Relaxed crystal structures

CoPdO2 (R-3m), relaxed in r2SCAN:
{"group": "R-3m", "cell": {"a": 2.825, "c": 17.749}, "sites": [["Co", "3a", 0, 0, 0], ["Pd", "3b", 0, 0, 0.5], ["O", "6c", 0, 0, 0.3874]]}

Ca2Co2O5 (Ima2), relaxed in r2SCAN:
{"group": "Ima2", "cell": {"a": 15.13, "b": 5.391, "c": 5.185}, "sites": [["Ca", "8c", 0.1091, 0.019, 0.492], ["Co", "4a", 0, 0, -0.0016], ["Co", "4b", 0.25, 0.9428, 0.9525], ["O", "8c", 0.9888, 0.2518, 0.2466], ["O", "8c", 0.1398, 0.055, 0.0129], ["O", "4b", 0.25, 0.8931, 0.58]]}

La2Co2O5 (Ima2), relaxed in r2SCAN:
{"group": "Ima2", "cell": {"a": 15.798, "b": 5.696, "c": 5.407}, "sites": [["La", "8c", 0.1108, 0.018, 0.495], ["Co", "4a", 0, 0, 0.0008], ["Co", "4b", 0.25, 0.9428, 0.9563], ["O", "8c", 0.9859, 0.2544, 0.2451], ["O", "8c", 0.1403, 0.0735, 0.0235], ["O", "4b", 0.25, 0.8836, 0.5889]]}

Li10Co2O7 (I-4m2), relaxed in r2SCAN:
{"group": "I-4m2", "cell": {"a": 3.221, "c": 31.9}, "sites": [["Co", "4f", 0, 0.5, 0.0343], ["Li", "4f", 0, 0.5, 0.1101], ["Li", "4f", 0, 0.5, 0.8979], ["Li", "4f", 0, 0.5, 0.1795], ["Li", "4f", 0, 0.5, 0.8231], ["Li", "2c", 0, 0.5, 0.25], ["Li", "2d", 0, 0.5, 0.75], ["O", "2a", 0, 0, 0], ["O", "4e", 0, 0, 0.4277], ["O", "4e", 0, 0, 0.1424], ["O", "4e", 0, 0, 0.2859]]}

Li10Pd2O7 (I-4m2), relaxed in r2SCAN:
{"group": "I-4m2", "cell": {"a": 3.202, "c": 33.009}, "sites": [["Pd", "4f", 0, 0.5, 0.0386], ["Li", "4f", 0, 0.5, 0.1143], ["Li", "4f", 0, 0.5, 0.8927], ["Li", "4f", 0, 0.5, 0.1817], ["Li", "4f", 0, 0.5, 0.8206], ["Li", "2c", 0, 0.5, 0.25], ["Li", "2d", 0, 0.5, 0.75], ["O", "2a", 0, 0, 0], ["O", "4e", 0, 0, 0.0796], ["O", "4e", 0, 0, 0.3541], ["O", "4e", 0, 0, 0.2153]]}

Li3Co4O8 (P-3m1), relaxed in r2SCAN:
{"group": "P-3m1", "cell": {"a": 2.803, "c": 18.366}, "sites": [["Li", "1a", 0, 0, 0], ["Li", "2d", "1/3", "2/3", 0.2536], ["Co", "2d", "1/3", "2/3", 0.8733], ["Co", "2c", 0, 0, 0.3819], ["O", "2d", "1/3", "2/3", 0.0712], ["O", "2c", 0, 0, 0.1822], ["O", "2d", "1/3", "2/3", 0.6757], ["O", "2d", "1/3", "2/3", 0.4297]]}

Na5CoO4 (C2), relaxed in r2SCAN:
{"group": "C2", "cell": {"a": 12.164, "b": 5.567, "c": 8.858, "beta": 115.58}, "sites": [["Co", "4c", 0.1293, 0.262, 0.1734], ["Na", "4c", 0.8667, 0.7552, -0.1074], ["Na", "4c", 0.3839, 0.6762, 0.1472], ["Na", "4c", 0.8864, 0.6818, 0.2644], ["Na", "4c", 0.1379, 0.7544, 0.4389], ["Na", "4c", 0.1253, 0.2349, 0.495], ["O", "2a", 0, 0.0686, 0], ["O", "4c", 0.2269, 0.4045, 0.0916], ["O", "4c", 0.0451, 0.4577, 0.252], ["O", "4c", 0.2317, 0.0225, 0.3328], ["O", "2b", 0, -0.0572, 0.5]]}

Li5CoO4 (C2), relaxed in r2SCAN:
{"group": "C2", "cell": {"a": 10.114, "b": 4.592, "c": 8.811, "beta": 115.11}, "sites": [["Co", "4c", 0.1148, 0.255, 0.1699], ["Li", "4c", 0.8745, 0.7221, 0.0496], ["Li", "4c", 0.3507, 0.7596, 0.2673], ["Li", "4c", 0.8875, 0.7548, 0.327], ["Li", "4c", 0.1283, 0.7718, 0.4115], ["Li", "4c", 0.1168, 0.2692, 0.452], ["O", "2a", 0, 0.0072, 0], ["O", "4c", 0.2499, 0.4517, 0.1305], ["O", "4c", 0.0031, 0.488, 0.2548], ["O", "4c", 0.2487, 0.0437, 0.3735], ["O", "2b", 0, 0.0043, 0.5]]}

CoVO4 (P4/nmm), relaxed in r2SCAN:
{"group": "P4/nmm", "origin": 2, "cell": {"a": 3.764, "c": 9.12}, "sites": [["Co", "2a", 0.75, 0.25, 0], ["V", "2c", 0.25, 0.25, 0.2631], ["O", "2c", 0.25, 0.25, 0.018], ["O", "4f", 0.75, 0.25, 0.2078], ["O", "2c", 0.25, 0.25, 0.4336]]}
